Relaxed structures from a DFT study of the Σ85 (760)[001] symmetric tilt grain boundary in fcc Cu

They can include metastable forms and reference structures, such as a clean host or a free molecule. Learned potentials proposed many of the starting structures, and made any amorphous part.

One form of the boundary (Cu142), relaxed in r2SCAN:
142
Lattice="3.5757 0 0 1.7878 16.483 0 0 0 27.7078" pbc="T T T"
Cu 4.47 10.929 0.306
Cu 4.47 13.468 0.438
Cu 2.682 2.053 0.455
Cu 2.682 4.585 0.51
Cu 4.47 16.001 0.451
Cu 2.682 7.086 0.796
Cu 2.682 9.575 1.362
Cu 2.682 12.099 1.649
Cu 0.894 0.684 1.71
Cu 0.894 3.219 1.73
Cu 2.682 14.634 1.708
Cu 0.894 5.745 1.877
Cu 0.894 8.241 2.34
Cu 4.47 10.738 2.804
Cu 2.682 1.849 2.972
Cu 2.682 4.384 3.032
Cu 4.47 13.264 2.95
Cu 4.47 15.799 2.97
Cu 2.682 6.908 3.319
Cu 2.682 9.397 3.885
Cu 0.894 0.482 4.23
Cu 0.894 3.015 4.242
Cu 2.682 11.898 4.17
Cu 2.682 14.43 4.226
Cu 0.894 5.554 4.374
Cu 0.894 8.078 4.884
Cu 4.47 10.543 5.355
Cu 2.682 1.65 5.49
Cu 2.682 4.182 5.526
Cu 4.47 13.063 5.476
Cu 4.47 15.599 5.489
Cu 2.682 6.729 5.772
Cu 2.682 9.201 6.48
Cu 0.894 0.295 6.748
Cu 2.682 11.696 6.717
Cu 2.682 14.238 6.749
Cu 0.894 2.825 6.751
Cu 0.894 5.358 6.824
Cu 0.894 7.907 7.478
Cu 2.682 1.498 8.007
Cu 2.682 4.013 8.019
Cu 4.47 10.324 7.972
Cu 4.47 12.884 8.007
Cu 4.47 15.444 8.009
Cu 2.682 6.508 8.123
Cu 0.894 0.208 9.267
Cu 0.894 2.734 9.267
Cu 0.894 5.264 9.267
Cu 2.682 8.88 9.267
Cu 2.682 11.546 9.267
Cu 2.682 14.137 9.267
Cu 2.682 6.508 10.411
Cu 2.682 1.498 10.527
Cu 2.682 4.013 10.515
Cu 4.47 12.884 10.527
Cu 4.47 15.444 10.525
Cu 4.47 10.324 10.562
Cu 0.894 7.907 11.056
Cu 0.894 5.358 11.71
Cu 0.894 0.295 11.786
Cu 0.894 2.825 11.783
Cu 2.682 11.696 11.817
Cu 2.682 14.238 11.785
Cu 2.682 9.201 12.054
Cu 2.682 6.729 12.762
Cu 2.682 1.65 13.045
Cu 2.682 4.182 13.008
Cu 4.47 15.599 13.045
Cu 4.47 13.063 13.058
Cu 4.47 10.543 13.179
Cu 0.894 8.078 13.65
Cu 0.894 5.554 14.16
Cu 0.894 0.482 14.304
Cu 0.894 3.015 14.292
Cu 2.682 14.43 14.308
Cu 2.682 11.898 14.364
Cu 2.682 9.397 14.65
Cu 2.682 6.908 15.215
Cu 2.682 4.384 15.502
Cu 2.682 1.849 15.562
Cu 4.47 13.264 15.584
Cu 4.47 15.799 15.564
Cu 4.47 10.738 15.731
Cu 0.894 8.241 16.194
Cu 0.894 5.745 16.657
Cu 0.894 0.684 16.824
Cu 0.894 3.219 16.804
Cu 2.682 14.634 16.826
Cu 2.682 12.099 16.886
Cu 2.682 9.575 17.173
Cu 2.682 7.086 17.738
Cu 2.682 4.585 18.024
Cu 2.682 2.053 18.08
Cu 4.47 13.468 18.096
Cu 4.47 16.001 18.083
Cu 4.47 10.929 18.228
Cu 4.47 8.405 18.738
Cu 0.894 5.94 19.209
Cu 0.894 0.884 19.343
Cu 0.894 3.42 19.33
Cu 2.682 14.833 19.343
Cu 2.682 12.301 19.38
Cu 2.682 9.754 19.626
Cu 2.682 7.282 20.334
Cu 2.682 2.245 20.603
Cu 2.682 4.787 20.571
Cu 4.47 13.658 20.605
Cu 4.47 16.188 20.602
Cu 4.47 11.125 20.678
Cu 4.47 8.576 21.332
Cu 0.894 6.159 21.826
Cu 0.894 1.039 21.863
Cu 0.894 3.599 21.861
Cu 2.682 12.47 21.873
Cu 2.682 14.985 21.861
Cu 2.682 9.975 21.977
Cu 2.682 2.346 23.121
Cu 2.682 4.937 23.121
Cu 2.682 7.603 23.121
Cu 4.47 11.219 23.121
Cu 4.47 13.748 23.121
Cu 4.47 16.275 23.121
Cu 2.682 9.975 24.265
Cu 0.894 1.039 24.379
Cu 0.894 3.599 24.381
Cu 0.894 6.159 24.416
Cu 2.682 12.47 24.369
Cu 2.682 14.985 24.381
Cu 4.47 8.576 24.91
Cu 2.682 2.245 25.639
Cu 4.47 11.125 25.564
Cu 4.47 13.658 25.637
Cu 4.47 16.188 25.64
Cu 2.682 4.787 25.671
Cu 2.682 7.282 25.907
Cu 2.682 9.754 26.616
Cu 0.894 0.884 26.899
Cu 0.894 3.42 26.912
Cu 2.682 12.301 26.862
Cu 2.682 14.833 26.898
Cu 0.894 5.94 27.033
Cu 4.47 8.405 27.504

One form of the boundary (Cu144), relaxed in r2SCAN:
144
Lattice="3.5757 0 0 1.7878 16.483 0 0 0 28.1204" pbc="T T T"
Cu 3.576 15.565 0.237
Cu 1.788 1.658 0.948
Cu 1.788 4.193 1.058
Cu 1.788 6.709 1.082
Cu 1.788 9.233 1.083
Cu 1.788 11.76 1.101
Cu 1.788 14.265 1.272
Cu 3.576 0.272 1.964
Cu 3.576 2.833 2.257
Cu 3.576 5.357 2.346
Cu 3.576 7.875 2.362
Cu 3.576 10.395 2.369
Cu 3.576 12.908 2.443
Cu 3.576 15.385 2.81
Cu 1.788 1.456 3.364
Cu 1.788 3.994 3.576
Cu 1.788 6.513 3.635
Cu 1.788 9.03 3.643
Cu 1.788 11.549 3.674
Cu 1.788 14.054 3.858
Cu 3.576 0.088 4.352
Cu 3.576 2.627 4.743
Cu 3.576 5.148 4.891
Cu 3.576 7.665 4.92
Cu 3.576 10.184 4.929
Cu 3.576 12.698 5.012
Cu 3.576 15.211 5.304
Cu 1.788 1.272 5.818
Cu 1.788 3.784 6.109
Cu 1.788 6.299 6.192
Cu 1.788 8.818 6.201
Cu 1.788 11.335 6.231
Cu 1.788 13.856 6.379
Cu 1.788 16.395 6.769
Cu 3.576 2.429 7.264
Cu 3.576 4.934 7.447
Cu 3.576 7.453 7.478
Cu 3.576 9.97 7.486
Cu 3.576 12.489 7.545
Cu 3.576 15.027 7.758
Cu 1.788 1.097 8.312
Cu 1.788 3.575 8.679
Cu 1.788 6.088 8.752
Cu 1.788 8.608 8.76
Cu 1.788 11.126 8.775
Cu 1.788 13.65 8.864
Cu 1.788 16.211 9.158
Cu 3.576 2.218 9.849
Cu 3.576 4.723 10.021
Cu 3.576 7.25 10.038
Cu 3.576 9.774 10.039
Cu 3.576 12.29 10.064
Cu 3.576 14.825 10.174
Cu 1.788 0.918 10.885
Cu 1.788 3.354 11.296
Cu 1.788 5.904 11.316
Cu 1.788 8.444 11.315
Cu 1.788 10.965 11.318
Cu 1.788 13.469 11.346
Cu 1.788 15.97 11.463
Cu 3.576 1.905 12.591
Cu 3.576 4.573 12.591
Cu 3.576 7.147 12.591
Cu 3.576 9.68 12.591
Cu 3.576 12.192 12.591
Cu 3.576 14.715 12.591
Cu 1.788 15.97 13.718
Cu 1.788 13.469 13.836
Cu 1.788 3.354 13.885
Cu 1.788 5.904 13.865
Cu 1.788 8.444 13.867
Cu 1.788 10.965 13.864
Cu 1.788 0.918 14.297
Cu 3.576 14.825 15.008
Cu 3.576 7.25 15.144
Cu 3.576 9.774 15.143
Cu 3.576 12.29 15.118
Cu 3.576 4.723 15.161
Cu 3.576 2.218 15.332
Cu 1.788 16.211 16.024
Cu 1.788 13.65 16.318
Cu 1.788 6.088 16.43
Cu 1.788 8.608 16.422
Cu 1.788 11.126 16.406
Cu 1.788 3.575 16.503
Cu 1.788 1.097 16.87
Cu 3.576 15.027 17.424
Cu 3.576 12.489 17.637
Cu 3.576 4.934 17.734
Cu 3.576 7.453 17.704
Cu 3.576 9.97 17.696
Cu 3.576 2.429 17.918
Cu 1.788 16.395 18.412
Cu 1.788 13.856 18.803
Cu 1.788 6.299 18.989
Cu 1.788 8.818 18.981
Cu 1.788 11.335 18.951
Cu 1.788 3.784 19.073
Cu 1.788 1.272 19.364
Cu 3.576 15.211 19.878
Cu 3.576 12.698 20.169
Cu 3.576 5.148 20.291
Cu 3.576 7.665 20.261
Cu 3.576 10.184 20.252
Cu 3.576 2.627 20.439
Cu 3.576 0.088 20.829
Cu 1.788 14.054 21.324
Cu 1.788 6.513 21.546
Cu 1.788 9.03 21.538
Cu 1.788 11.549 21.508
Cu 1.788 3.994 21.605
Cu 1.788 1.456 21.818
Cu 3.576 15.385 22.372
Cu 3.576 12.908 22.739
Cu 3.576 5.357 22.836
Cu 3.576 7.875 22.82
Cu 3.576 10.395 22.812
Cu 3.576 2.833 22.924
Cu 3.576 0.272 23.218
Cu 1.788 14.265 23.91
Cu 1.788 4.193 24.124
Cu 1.788 6.709 24.099
Cu 1.788 9.233 24.098
Cu 1.788 11.76 24.081
Cu 1.788 1.658 24.234
Cu 3.576 15.565 24.945
Cu 3.576 3.014 25.406
Cu 3.576 5.518 25.378
Cu 3.576 8.039 25.375
Cu 3.576 10.579 25.376
Cu 3.576 13.129 25.357
Cu 3.576 0.513 25.524
Cu 1.788 1.768 26.651
Cu 1.788 4.291 26.651
Cu 1.788 6.803 26.651
Cu 1.788 9.336 26.651
Cu 1.788 11.91 26.651
Cu 1.788 14.578 26.651
Cu 3.576 0.513 27.779
Cu 3.576 3.014 27.896
Cu 3.576 5.518 27.924
Cu 3.576 8.039 27.927
Cu 3.576 10.579 27.926
Cu 3.576 13.129 27.945

One form of the boundary (Cu140), relaxed in r2SCAN:
140
Lattice="3.5757 0 0 1.7878 16.483 0 0 0 27.3968" pbc="T T T"
Cu 3.576 15.079 0.286
Cu 1.788 1.041 0.767
Cu 1.788 3.543 0.979
Cu 1.788 6.086 1.03
Cu 1.788 8.635 1.036
Cu 1.788 11.182 1.055
Cu 1.788 13.739 1.247
Cu 1.788 16.2 1.893
Cu 3.576 2.182 2.194
Cu 3.576 4.721 2.269
Cu 3.576 7.276 2.281
Cu 3.576 9.821 2.282
Cu 3.576 12.366 2.329
Cu 3.576 14.906 2.9
Cu 1.788 0.815 3.449
Cu 1.788 3.365 3.513
Cu 1.788 5.935 3.527
Cu 1.788 8.49 3.527
Cu 1.788 11.022 3.534
Cu 1.788 13.53 3.622
Cu 3.576 2.026 4.774
Cu 3.576 4.622 4.774
Cu 3.576 7.191 4.774
Cu 3.576 9.736 4.774
Cu 3.576 12.281 4.774
Cu 1.788 15.871 4.774
Cu 1.788 13.53 5.925
Cu 1.788 3.365 6.035
Cu 1.788 5.935 6.021
Cu 1.788 8.49 6.02
Cu 1.788 11.022 6.014
Cu 1.788 0.815 6.099
Cu 3.576 14.906 6.648
Cu 3.576 12.366 7.218
Cu 3.576 4.721 7.278
Cu 3.576 7.276 7.267
Cu 3.576 9.821 7.266
Cu 3.576 2.182 7.353
Cu 1.788 16.2 7.655
Cu 1.788 13.739 8.301
Cu 1.788 6.086 8.517
Cu 1.788 8.635 8.511
Cu 1.788 11.182 8.492
Cu 1.788 3.543 8.569
Cu 1.788 1.041 8.781
Cu 3.576 15.079 9.261
Cu 3.576 10.005 9.75
Cu 3.576 12.557 9.67
Cu 3.576 4.908 9.784
Cu 3.576 7.455 9.758
Cu 3.576 2.38 9.929
Cu 1.788 16.392 10.312
Cu 1.788 13.918 10.778
Cu 1.788 6.28 11.012
Cu 1.788 8.828 10.999
Cu 1.788 11.379 10.969
Cu 1.788 3.735 11.087
Cu 1.788 1.23 11.396
Cu 3.576 15.253 11.85
Cu 3.576 7.654 12.247
Cu 3.576 10.203 12.234
Cu 3.576 12.748 12.159
Cu 3.576 5.103 12.277
Cu 3.576 2.565 12.468
Cu 3.576 0.091 12.934
Cu 1.788 14.103 13.316
Cu 1.788 6.478 13.496
Cu 1.788 9.028 13.488
Cu 1.788 11.575 13.462
Cu 1.788 3.926 13.576
Cu 1.788 1.403 13.985
Cu 3.576 15.441 14.465
Cu 3.576 7.848 14.735
Cu 3.576 10.397 14.728
Cu 3.576 12.94 14.677
Cu 3.576 5.301 14.754
Cu 3.576 2.744 14.945
Cu 3.576 0.283 15.591
Cu 1.788 14.301 15.893
Cu 1.788 4.117 16.028
Cu 1.788 6.662 15.98
Cu 1.788 9.207 15.979
Cu 1.788 11.762 15.968
Cu 1.788 1.577 16.598
Cu 3.576 15.667 17.147
Cu 3.576 5.461 17.232
Cu 3.576 7.993 17.226
Cu 3.576 10.548 17.225
Cu 3.576 13.118 17.211
Cu 3.576 2.952 17.321
Cu 3.576 0.612 18.472
Cu 1.788 4.202 18.472
Cu 1.788 6.746 18.472
Cu 1.788 9.292 18.472
Cu 1.788 11.861 18.472
Cu 1.788 14.457 18.472
Cu 3.576 2.952 19.624
Cu 3.576 5.461 19.712
Cu 3.576 7.993 19.719
Cu 3.576 10.548 19.719
Cu 3.576 13.118 19.733
Cu 3.576 15.667 19.797
Cu 1.788 1.577 20.346
Cu 1.788 4.117 20.917
Cu 1.788 6.662 20.964
Cu 1.788 9.207 20.965
Cu 1.788 11.762 20.977
Cu 1.788 14.301 21.052
Cu 3.576 0.283 21.353
Cu 3.576 2.744 21.999
Cu 3.576 5.301 22.191
Cu 3.576 7.848 22.21
Cu 3.576 10.397 22.216
Cu 3.576 12.94 22.267
Cu 3.576 15.441 22.479
Cu 1.788 1.403 22.96
Cu 1.788 3.926 23.368
Cu 1.788 6.478 23.448
Cu 1.788 9.028 23.457
Cu 1.788 11.575 23.483
Cu 1.788 14.103 23.628
Cu 3.576 0.091 24.01
Cu 3.576 2.565 24.476
Cu 3.576 5.103 24.667
Cu 3.576 7.654 24.697
Cu 3.576 10.203 24.71
Cu 3.576 12.748 24.786
Cu 3.576 15.253 25.095
Cu 1.788 1.23 25.548
Cu 1.788 3.735 25.857
Cu 1.788 6.28 25.933
Cu 1.788 8.828 25.946
Cu 1.788 11.379 25.975
Cu 1.788 13.918 26.166
Cu 1.788 16.392 26.632
Cu 3.576 2.38 27.015
Cu 3.576 4.908 27.16
Cu 3.576 7.455 27.186
Cu 3.576 10.005 27.195
Cu 3.576 12.557 27.275

The cleaved cell (Cu142), relaxed in r2SCAN:
142
Lattice="3.5757 0 0 1.7878 16.483 0 0 0 40.7078" pbc="T T F"
Cu 2.682 6.459 6.846
Cu 2.682 3.981 7.047
Cu 2.682 1.496 7.179
Cu 4.47 15.465 7.259
Cu 4.47 12.923 7.355
Cu 4.47 10.363 7.534
Cu 0.894 7.839 7.809
Cu 0.894 5.331 8.079
Cu 0.894 2.822 8.267
Cu 0.894 0.305 8.358
Cu 2.682 14.26 8.428
Cu 2.682 11.725 8.552
Cu 2.682 9.199 8.803
Cu 2.682 6.704 9.246
Cu 2.682 4.185 9.506
Cu 2.682 1.669 9.633
Cu 4.47 15.627 9.703
Cu 4.47 13.093 9.787
Cu 4.47 10.556 9.962
Cu 0.894 8.051 10.319
Cu 0.894 5.539 10.643
Cu 0.894 3.025 10.831
Cu 0.894 0.501 10.916
Cu 2.682 14.453 10.977
Cu 2.682 11.918 11.092
Cu 2.682 9.392 11.357
Cu 2.682 6.887 11.764
Cu 2.682 4.384 12.038
Cu 2.682 1.867 12.158
Cu 4.47 15.822 12.214
Cu 4.47 13.285 12.285
Cu 4.47 10.744 12.449
Cu 0.894 8.223 12.844
Cu 0.894 5.733 13.206
Cu 0.894 0.702 13.448
Cu 0.894 3.228 13.379
Cu 2.682 14.655 13.491
Cu 2.682 12.112 13.587
Cu 2.682 9.569 13.854
Cu 2.682 7.073 14.331
Cu 2.682 4.585 14.606
Cu 2.682 2.068 14.697
Cu 4.47 16.021 14.735
Cu 4.47 13.485 14.777
Cu 4.47 10.932 14.915
Cu 4.47 8.394 15.383
Cu 0.894 5.933 15.803
Cu 0.894 3.429 15.937
Cu 0.894 0.902 15.98
Cu 2.682 14.851 16.003
Cu 2.682 12.312 16.061
Cu 2.682 9.749 16.294
Cu 2.682 7.272 16.966
Cu 2.682 2.262 17.248
Cu 2.682 4.79 17.203
Cu 4.47 11.13 17.349
Cu 4.47 13.674 17.277
Cu 4.47 16.208 17.261
Cu 4.47 8.571 17.981
Cu 0.894 1.057 18.514
Cu 0.894 3.609 18.506
Cu 0.894 6.155 18.468
Cu 2.682 12.479 18.535
Cu 2.682 15.001 18.516
Cu 2.682 9.972 18.636
Cu 2.682 2.361 19.786
Cu 2.682 4.942 19.79
Cu 2.682 7.594 19.786
Cu 4.47 11.223 19.775
Cu 4.47 13.762 19.777
Cu 4.47 16.292 19.781
Cu 2.682 9.967 20.917
Cu 0.894 1.056 21.044
Cu 2.682 12.477 21.013
Cu 2.682 15 21.032
Cu 0.894 3.608 21.058
Cu 0.894 6.154 21.104
Cu 4.47 8.57 21.597
Cu 4.47 11.127 22.203
Cu 2.682 2.257 22.327
Cu 4.47 13.671 22.28
Cu 4.47 16.204 22.304
Cu 2.682 4.785 22.381
Cu 2.682 7.267 22.612
Cu 2.682 9.745 23.261
Cu 2.682 12.311 23.484
Cu 2.682 14.852 23.541
Cu 0.894 0.901 23.575
Cu 0.894 3.427 23.621
Cu 0.894 5.93 23.765
Cu 4.47 8.392 24.186
Cu 4.47 10.931 24.633
Cu 4.47 13.483 24.772
Cu 4.47 16.019 24.828
Cu 2.682 2.065 24.877
Cu 2.682 4.581 24.976
Cu 2.682 7.067 25.242
Cu 2.682 9.564 25.703
Cu 2.682 12.11 25.958
Cu 0.894 0.701 26.112
Cu 2.682 14.653 26.054
Cu 0.894 3.226 26.187
Cu 0.894 5.73 26.374
Cu 0.894 8.22 26.735
Cu 4.47 10.743 27.099
Cu 4.47 13.283 27.267
Cu 4.47 15.819 27.348
Cu 2.682 1.864 27.417
Cu 2.682 4.381 27.543
Cu 2.682 6.88 27.808
Cu 2.682 9.383 28.191
Cu 2.682 11.917 28.441
Cu 0.894 0.501 28.64
Cu 2.682 14.453 28.563
Cu 0.894 3.025 28.735
Cu 0.894 5.536 28.938
Cu 0.894 8.039 29.276
Cu 4.47 10.555 29.595
Cu 4.47 13.086 29.776
Cu 4.47 15.617 29.873
Cu 2.682 1.661 29.954
Cu 2.682 4.182 30.094
Cu 2.682 6.699 30.349
Cu 2.682 9.198 30.693
Cu 2.682 11.727 30.934
Cu 2.682 14.26 31.069
Cu 0.894 0.304 31.155
Cu 0.894 2.827 31.259
Cu 0.894 5.351 31.457
Cu 0.894 7.844 31.847
Cu 4.47 10.366 32.136
Cu 4.47 12.895 32.321
Cu 4.47 15.423 32.427
Cu 2.682 1.462 32.512
Cu 2.682 3.98 32.655
Cu 2.682 6.49 32.866
Cu 2.682 8.999 33.126
Cu 2.682 11.547 33.365
Cu 2.682 14.092 33.511
Cu 0.894 0.137 33.604
Cu 0.894 2.637 33.712
Cu 0.894 5.125 33.862

The cleaved cell (Cu142), relaxed in r2SCAN:
142
Lattice="3.5757 0 0 1.7878 16.483 0 0 0 40.7078" pbc="T T F"
Cu 0.894 5.133 6.418
Cu 2.682 6.456 7.435
Cu 2.682 3.971 7.61
Cu 2.682 1.492 7.789
Cu 4.47 15.457 7.878
Cu 4.47 12.917 7.976
Cu 4.47 10.36 8.15
Cu 0.894 7.84 8.418
Cu 0.894 5.339 8.786
Cu 0.894 2.822 8.875
Cu 0.894 0.3 8.969
Cu 2.682 14.253 9.048
Cu 2.682 11.719 9.173
Cu 2.682 9.195 9.418
Cu 2.682 6.715 9.886
Cu 2.682 4.18 10.136
Cu 2.682 1.669 10.239
Cu 4.47 15.625 10.32
Cu 4.47 13.09 10.408
Cu 4.47 10.555 10.582
Cu 0.894 8.052 10.938
Cu 0.894 5.541 11.282
Cu 0.894 3.024 11.45
Cu 0.894 0.502 11.528
Cu 2.682 14.452 11.596
Cu 2.682 11.918 11.713
Cu 2.682 9.39 11.975
Cu 2.682 6.889 12.404
Cu 2.682 4.384 12.672
Cu 2.682 1.869 12.767
Cu 4.47 15.824 12.83
Cu 4.47 13.286 12.906
Cu 4.47 10.745 13.072
Cu 0.894 8.226 13.469
Cu 0.894 5.735 13.837
Cu 0.894 3.227 14.005
Cu 0.894 0.704 14.063
Cu 2.682 14.657 14.11
Cu 2.682 12.114 14.207
Cu 2.682 9.572 14.475
Cu 2.682 7.076 14.964
Cu 2.682 4.586 15.234
Cu 2.682 2.068 15.313
Cu 4.47 13.488 15.398
Cu 4.47 16.024 15.353
Cu 4.47 10.935 15.538
Cu 4.47 8.399 16.01
Cu 0.894 5.936 16.433
Cu 0.894 0.904 16.599
Cu 0.894 3.431 16.566
Cu 2.682 14.854 16.623
Cu 2.682 12.315 16.681
Cu 2.682 9.753 16.916
Cu 2.682 7.276 17.592
Cu 2.682 4.793 17.828
Cu 2.682 2.263 17.866
Cu 4.47 13.678 17.895
Cu 4.47 16.211 17.88
Cu 4.47 11.134 17.971
Cu 4.47 8.573 18.61
Cu 0.894 1.059 19.135
Cu 0.894 3.611 19.135
Cu 0.894 6.159 19.098
Cu 2.682 15.004 19.135
Cu 2.682 12.482 19.153
Cu 2.682 9.976 19.257
Cu 2.682 2.363 20.406
Cu 2.682 4.943 20.414
Cu 2.682 7.596 20.408
Cu 4.47 11.227 20.398
Cu 4.47 13.765 20.397
Cu 4.47 16.295 20.401
Cu 2.682 9.97 21.538
Cu 2.682 12.48 21.631
Cu 0.894 1.057 21.665
Cu 0.894 3.609 21.688
Cu 0.894 6.155 21.736
Cu 2.682 15.003 21.651
Cu 4.47 8.572 22.222
Cu 4.47 11.129 22.824
Cu 2.682 2.259 22.947
Cu 4.47 13.673 22.898
Cu 4.47 16.206 22.924
Cu 2.682 4.787 23.006
Cu 2.682 7.268 23.237
Cu 2.682 9.746 23.881
Cu 2.682 12.313 24.102
Cu 0.894 0.902 24.195
Cu 2.682 14.853 24.159
Cu 0.894 3.428 24.254
Cu 0.894 5.93 24.399
Cu 4.47 8.392 24.811
Cu 4.47 10.931 25.252
Cu 4.47 13.485 25.391
Cu 4.47 16.02 25.448
Cu 2.682 2.066 25.498
Cu 2.682 4.581 25.604
Cu 2.682 7.066 25.873
Cu 2.682 9.564 26.323
Cu 2.682 12.11 26.573
Cu 0.894 0.701 26.732
Cu 2.682 14.654 26.671
Cu 0.894 3.225 26.82
Cu 0.894 5.728 27.011
Cu 0.894 8.218 27.36
Cu 4.47 10.742 27.717
Cu 4.47 13.282 27.882
Cu 2.682 1.863 28.036
Cu 4.47 15.819 27.968
Cu 2.682 4.379 28.173
Cu 2.682 6.875 28.446
Cu 2.682 9.383 28.807
Cu 2.682 11.917 29.057
Cu 2.682 14.451 29.18
Cu 0.894 0.499 29.259
Cu 0.894 3.024 29.369
Cu 0.894 5.532 29.586
Cu 0.894 8.034 29.897
Cu 4.47 10.553 30.209
Cu 4.47 13.084 30.392
Cu 4.47 15.614 30.49
Cu 2.682 1.661 30.573
Cu 2.682 4.188 30.722
Cu 2.682 6.684 30.988
Cu 2.682 9.196 31.304
Cu 2.682 11.724 31.548
Cu 2.682 14.256 31.684
Cu 0.894 0.303 31.77
Cu 0.894 2.836 31.885
Cu 0.894 5.33 32.174
Cu 0.894 7.843 32.455
Cu 4.47 10.363 32.748
Cu 4.47 12.891 32.937
Cu 4.47 15.419 33.042
Cu 2.682 1.463 33.13
Cu 2.682 3.984 33.246
Cu 2.682 6.48 33.439
Cu 2.682 8.995 33.733
Cu 2.682 11.544 33.979
Cu 2.682 14.087 34.126
Cu 0.894 0.13 34.217
Cu 0.894 2.636 34.29
